Relaxed structures from a DFT study of these cases:
- atomic C on the Rh(111) surface; 1.8 C atoms/nm²
- subsurface interstitial C under the Rh(111) surface; 1.8 C atoms/nm²
- inward diffusion of C at the Rh(111) surface; 1.8 C atoms/nm²
- outward diffusion of C at the Rh(111) surface; 1.8 C atoms/nm²
- the transition state for diffusion of C into the Rh(111) surface; 1.8 C atoms/nm²

They can include metastable forms, forms that only their symmetry keeps from distorting, and reference structures, such as a clean host or a free molecule. Many lattices were held, and may come from another functional. Learned potentials proposed many of the starting structures, and made any amorphous part.

A slab (1 C and 54 Rh atoms), relaxed in rev-vdW-DF2 with the first 18 atoms held:
55
Lattice="8.0755 0 0 -4.0377 6.9936 0 0 0 24.5" pbc="T T F"
Rh 1.346 0.777 5.5
Rh 4.038 0.777 5.5
Rh 6.73 0.777 5.5
Rh 0 3.108 5.5
Rh 2.692 3.108 5.5
Rh 5.384 3.108 5.5
Rh -1.346 5.439 5.5
Rh 1.346 5.439 5.5
Rh 4.038 5.439 5.5
Rh 0 0 7.698
Rh 2.692 0 7.698
Rh 5.384 0 7.698
Rh -1.346 2.331 7.698
Rh 1.346 2.331 7.698
Rh 4.038 2.331 7.698
Rh -2.692 4.662 7.698
Rh 0 4.662 7.698
Rh 2.692 4.662 7.698
Rh 0 1.555 9.872
Rh 2.686 1.558 9.879
Rh 5.39 1.558 9.879
Rh -1.345 3.885 9.872
Rh 1.345 3.885 9.872
Rh 4.038 3.888 9.874
Rh -2.694 6.215 9.874
Rh 0 6.21 9.879
Rh 2.694 6.215 9.874
Rh 4.038 0.777 12.04
Rh 1.348 0.775 12.089
Rh 6.728 0.775 12.089
Rh 0 3.108 12.083
Rh 2.694 3.108 12.089
Rh 5.381 3.108 12.089
Rh -1.346 5.442 12.089
Rh 1.346 5.442 12.089
Rh 4.038 5.439 12.089
Rh 2.692 0 14.262
Rh 5.383 0 14.262
Rh 1.35 2.329 14.266
Rh 4.038 2.331 14.262
Rh 6.726 2.329 14.266
Rh 0 4.667 14.266
Rh 2.699 4.667 14.273
Rh 5.376 4.667 14.273
Rh 4.038 6.985 14.273
Rh 0 1.596 16.422
Rh 2.686 1.557 16.413
Rh 5.389 1.557 16.413
Rh -1.309 3.864 16.422
Rh 1.309 3.864 16.422
Rh 0 6.21 16.413
Rh 4.038 3.799 16.543
Rh -2.617 6.26 16.543
Rh 2.617 6.26 16.543
C 4.038 5.439 17.478

A slab (1 C and 54 Rh atoms), relaxed in rev-vdW-DF2 with the first 18 atoms held:
55
Lattice="8.0755 0 0 -4.0377 6.9936 0 0 0 24.5" pbc="T T F"
Rh 1.346 0.777 5.5
Rh 4.038 0.777 5.5
Rh 6.73 0.777 5.5
Rh 0 3.108 5.5
Rh 2.692 3.108 5.5
Rh 5.384 3.108 5.5
Rh -1.346 5.439 5.5
Rh 1.346 5.439 5.5
Rh 4.038 5.439 5.5
Rh 0 0 7.698
Rh 2.692 0 7.698
Rh 5.384 0 7.698
Rh -1.346 2.331 7.698
Rh 1.346 2.331 7.698
Rh 4.038 2.331 7.698
Rh -2.692 4.662 7.698
Rh 0 4.662 7.698
Rh 2.692 4.662 7.698
Rh 0 1.553 9.878
Rh 2.691 1.555 9.872
Rh 5.385 1.555 9.872
Rh -1.347 3.886 9.878
Rh 1.347 3.886 9.878
Rh 4.038 3.888 9.876
Rh -2.694 6.215 9.876
Rh 0 6.215 9.872
Rh 2.694 6.215 9.876
Rh 1.345 0.784 12.082
Rh 4.038 0.777 12.054
Rh 6.73 0.784 12.082
Rh 0 3.108 12.091
Rh 2.686 3.106 12.082
Rh 5.39 3.106 12.082
Rh -1.341 5.435 12.082
Rh 1.341 5.435 12.082
Rh 4.038 5.439 12.087
Rh 4.038 2.381 14.25
Rh -1.389 6.968 14.25
Rh 1.389 6.968 14.25
Rh 0 0.001 14.285
Rh -1.334 2.338 14.278
Rh 1.334 2.338 14.278
Rh 0 4.649 14.279
Rh -2.691 4.661 14.285
Rh 2.69 4.661 14.285
C 4.038 0.776 15.541
Rh 0 1.532 16.432
Rh -1.365 3.896 16.432
Rh 1.365 3.896 16.432
Rh 4.038 3.917 16.463
Rh -2.719 6.2 16.463
Rh 2.719 6.2 16.463
Rh 2.6 1.607 16.61
Rh 5.476 1.607 16.61
Rh 0 6.11 16.61

A slab (1 C and 54 Rh atoms), relaxed in rev-vdW-DF2 with the first 18 atoms held:
55
Lattice="8.0755 0 0 -4.0377 6.9936 0 0 0 24.5" pbc="T T F"
Rh 1.346 0.777 5.5
Rh 4.038 0.777 5.5
Rh 6.73 0.777 5.5
Rh 0 3.108 5.5
Rh 2.692 3.108 5.5
Rh 5.384 3.108 5.5
Rh -1.346 5.439 5.5
Rh 1.346 5.439 5.5
Rh 4.038 5.439 5.5
Rh 0 0 7.698
Rh 2.692 0 7.698
Rh 5.384 0 7.698
Rh -1.346 2.331 7.698
Rh 1.346 2.331 7.698
Rh 4.038 2.331 7.698
Rh -2.692 4.662 7.698
Rh 0 4.662 7.698
Rh 2.692 4.662 7.698
Rh 0.001 1.553 9.869
Rh 2.692 1.552 9.88
Rh 5.382 1.553 9.869
Rh -1.346 3.887 9.869
Rh 1.354 3.89 9.877
Rh 4.03 3.89 9.877
Rh -2.69 6.217 9.88
Rh -0.001 6.217 9.88
Rh 2.692 6.208 9.877
Rh 0.02 3.12 12.05
Rh 5.363 3.12 12.049
Rh 1.342 0.779 12.096
Rh 4.042 0.779 12.096
Rh 6.729 0.754 12.051
Rh 2.692 3.103 12.101
Rh -1.346 5.434 12.096
Rh 1.341 5.442 12.102
Rh 4.042 5.442 12.102
Rh -1.346 2.33 14.106
Rh 2.692 0 14.279
Rh 5.389 0.008 14.293
Rh 8.07 0.008 14.292
Rh 1.336 2.331 14.292
Rh 4.047 2.331 14.292
Rh -0.005 4.653 14.294
Rh 2.692 4.662 14.284
Rh 5.388 4.653 14.294
C 6.73 2.322 15.993
Rh 2.692 1.551 16.433
Rh 1.367 3.897 16.449
Rh 4.016 3.897 16.449
Rh -2.687 6.217 16.433
Rh -0.005 6.217 16.433
Rh 2.692 6.192 16.449
Rh -1.346 4.053 16.745
Rh 0.15 1.465 16.755
Rh 5.234 1.466 16.754

A slab (1 C and 54 Rh atoms), relaxed in rev-vdW-DF2 with the first 18 atoms held:
55
Lattice="8.0755 0 0 -4.0377 6.9936 0 0 0 24.5" pbc="T T F"
Rh 1.346 0.777 5.5
Rh 4.038 0.777 5.5
Rh 6.73 0.777 5.5
Rh 0 3.108 5.5
Rh 2.692 3.108 5.5
Rh 5.384 3.108 5.5
Rh -1.346 5.439 5.5
Rh 1.346 5.439 5.5
Rh 4.038 5.439 5.5
Rh 0 0 7.698
Rh 2.692 0 7.698
Rh 5.384 0 7.698
Rh -1.346 2.331 7.698
Rh 1.346 2.331 7.698
Rh 4.038 2.331 7.698
Rh -2.692 4.662 7.698
Rh 0 4.662 7.698
Rh 2.692 4.662 7.698
Rh 5.384 1.554 9.842
Rh 0.003 1.554 9.878
Rh 2.688 1.554 9.878
Rh -1.344 3.888 9.878
Rh 1.346 3.885 9.877
Rh 4.036 3.888 9.878
Rh -2.692 6.217 9.884
Rh -0.002 6.213 9.878
Rh 2.693 6.213 9.878
Rh 1.346 0.785 12.081
Rh 4.055 0.787 12.055
Rh 6.713 0.787 12.055
Rh -0.002 3.107 12.098
Rh 2.693 3.107 12.098
Rh 5.384 3.089 12.055
Rh -1.339 5.436 12.081
Rh 1.346 5.441 12.098
Rh 4.031 5.436 12.081
Rh 2.724 0.018 14.292
Rh 5.384 0.006 14.272
Rh 8.044 0.018 14.292
Rh 1.346 2.344 14.3
Rh 4.043 2.328 14.271
Rh 6.724 2.328 14.272
Rh 5.384 4.626 14.292
Rh 0.011 4.656 14.3
Rh 2.681 4.656 14.3
C -2.692 6.216 15.422
Rh 5.383 1.554 16.421
Rh -0.003 1.578 16.489
Rh 2.695 1.578 16.489
Rh -1.327 3.871 16.488
Rh 1.346 3.886 16.457
Rh 4.019 3.871 16.488
Rh 0.022 6.207 16.489
Rh 2.67 6.207 16.489
Rh -2.693 6.218 17.225

A slab (1 C and 54 Rh atoms), relaxed in rev-vdW-DF2 with the first 18 atoms held:
55
Lattice="8.0755 0 0 -4.0377 6.9936 0 0 0 24.5" pbc="T T F"
Rh 1.346 0.777 5.5
Rh 4.038 0.777 5.5
Rh 6.73 0.777 5.5
Rh 0 3.108 5.5
Rh 2.692 3.108 5.5
Rh 5.384 3.108 5.5
Rh -1.346 5.439 5.5
Rh 1.346 5.439 5.5
Rh 4.038 5.439 5.5
Rh 0 0 7.698
Rh 2.692 0 7.698
Rh 5.384 0 7.698
Rh -1.346 2.331 7.698
Rh 1.346 2.331 7.698
Rh 4.038 2.331 7.698
Rh -2.692 4.662 7.698
Rh 0 4.662 7.698
Rh 2.692 4.662 7.698
Rh 0 1.552 9.873
Rh 2.692 1.552 9.873
Rh 5.384 1.553 9.872
Rh -1.343 3.878 9.877
Rh 1.346 3.884 9.88
Rh 4.035 3.878 9.877
Rh -2.692 6.201 9.877
Rh 0.001 6.216 9.873
Rh 2.691 6.216 9.873
Rh 1.346 0.771 12.054
Rh 4.037 0.783 12.087
Rh 6.731 0.783 12.087
Rh 0.003 3.106 12.094
Rh 2.689 3.106 12.094
Rh 5.384 3.115 12.087
Rh -1.345 5.445 12.077
Rh 1.346 5.442 12.084
Rh 4.037 5.445 12.077
Rh 5.384 0.003 14.278
Rh -1.356 2.349 14.269
Rh 4.049 2.349 14.269
Rh 1.346 2.377 14.287
Rh -2.692 4.681 14.263
Rh 0.006 4.677 14.27
Rh 2.686 4.677 14.27
Rh -4.033 6.99 14.251
Rh -1.35 6.99 14.251
C 1.347 2.808 16.204
Rh 5.384 1.593 16.436
Rh -1.362 3.903 16.449
Rh 4.054 3.903 16.449
Rh -2.692 6.211 16.406
Rh 0.023 6.199 16.429
Rh 2.669 6.199 16.429
Rh -0.093 1.515 16.483
Rh 2.785 1.514 16.484
Rh 1.346 4.214 17.344

A slab (1 C and 54 Rh atoms), relaxed in rev-vdW-DF2 with the first 18 atoms held:
55
Lattice="8.0755 0 0 -4.0377 6.9936 0 0 0 24.5" pbc="T T F"
Rh 1.346 0.777 5.5
Rh 4.038 0.777 5.5
Rh 6.73 0.777 5.5
Rh 0 3.108 5.5
Rh 2.692 3.108 5.5
Rh 5.384 3.108 5.5
Rh -1.346 5.439 5.5
Rh 1.346 5.439 5.5
Rh 4.038 5.439 5.5
Rh 0 0 7.698
Rh 2.692 0 7.698
Rh 5.384 0 7.698
Rh -1.346 2.331 7.698
Rh 1.346 2.331 7.698
Rh 4.038 2.331 7.698
Rh -2.692 4.662 7.698
Rh 0 4.662 7.698
Rh 2.692 4.662 7.698
Rh 0 1.554 9.873
Rh 2.692 1.554 9.873
Rh 5.384 1.551 9.873
Rh -1.344 3.884 9.88
Rh 1.346 3.885 9.873
Rh 4.036 3.884 9.88
Rh -2.692 6.219 9.88
Rh 0.003 6.218 9.873
Rh 2.689 6.218 9.873
Rh 1.346 0.775 12.085
Rh 4.039 0.777 12.087
Rh 6.729 0.777 12.087
Rh -0.001 3.109 12.086
Rh 2.693 3.109 12.086
Rh 5.384 3.108 12.078
Rh -1.346 5.44 12.078
Rh 1.346 5.44 12.087
Rh 4.037 5.44 12.078
Rh 0.003 0.007 14.272
Rh 2.688 0.007 14.272
Rh 5.384 0 14.271
Rh -1.338 2.331 14.271
Rh 1.346 2.331 14.253
Rh 4.03 2.331 14.271
Rh -2.692 4.662 14.257
Rh 0.004 4.656 14.272
Rh 2.688 4.656 14.272
Rh 5.384 1.557 16.438
Rh -1.382 3.906 16.412
Rh 4.074 3.906 16.412
Rh -2.692 6.176 16.411
Rh -0.001 6.215 16.438
Rh 2.693 6.215 16.438
Rh -0.069 1.514 16.491
Rh 2.76 1.514 16.491
Rh 1.346 3.964 16.492
C 1.346 2.33 17.45

A slab (1 C and 54 Rh atoms), relaxed in rev-vdW-DF2 with the first 18 atoms held:
55
Lattice="8.0755 0 0 -4.0377 6.9936 0 0 0 24.5" pbc="T T F"
Rh 1.346 0.777 5.5
Rh 4.038 0.777 5.5
Rh 6.73 0.777 5.5
Rh 0 3.108 5.5
Rh 2.692 3.108 5.5
Rh 5.384 3.108 5.5
Rh -1.346 5.439 5.5
Rh 1.346 5.439 5.5
Rh 4.038 5.439 5.5
Rh 0 0 7.698
Rh 2.692 0 7.698
Rh 5.384 0 7.698
Rh -1.346 2.331 7.698
Rh 1.346 2.331 7.698
Rh 4.038 2.331 7.698
Rh -2.692 4.662 7.698
Rh 0 4.662 7.698
Rh 2.692 4.662 7.698
Rh 1.346 3.885 9.846
Rh 0.002 1.552 9.875
Rh 2.69 1.552 9.875
Rh 5.384 1.554 9.882
Rh -1.347 3.888 9.875
Rh 4.038 3.888 9.875
Rh -2.692 6.217 9.872
Rh -0.003 6.216 9.875
Rh 2.695 6.216 9.875
Rh 1.346 0.745 12.093
Rh 4.034 0.775 12.115
Rh 6.734 0.775 12.115
Rh -0.068 3.069 12.052
Rh 2.76 3.069 12.052
Rh 5.384 3.113 12.115
Rh -1.373 5.455 12.093
Rh 1.346 5.518 12.052
Rh 4.065 5.455 12.093
C 1.346 3.885 13.207
Rh 2.695 0.002 14.306
Rh 5.384 0.025 14.33
Rh 8.072 0.002 14.306
Rh 4.059 2.319 14.33
Rh 6.708 2.319 14.33
Rh 5.384 4.659 14.306
Rh 1.346 2.264 14.387
Rh -0.058 4.696 14.387
Rh 2.751 4.696 14.387
Rh -0.012 1.551 16.503
Rh 2.704 1.551 16.503
Rh 5.384 1.554 16.503
Rh -1.355 3.876 16.503
Rh 4.047 3.876 16.503
Rh -2.692 6.217 16.471
Rh 0.004 6.229 16.503
Rh 2.688 6.229 16.503
Rh 1.346 3.885 16.554
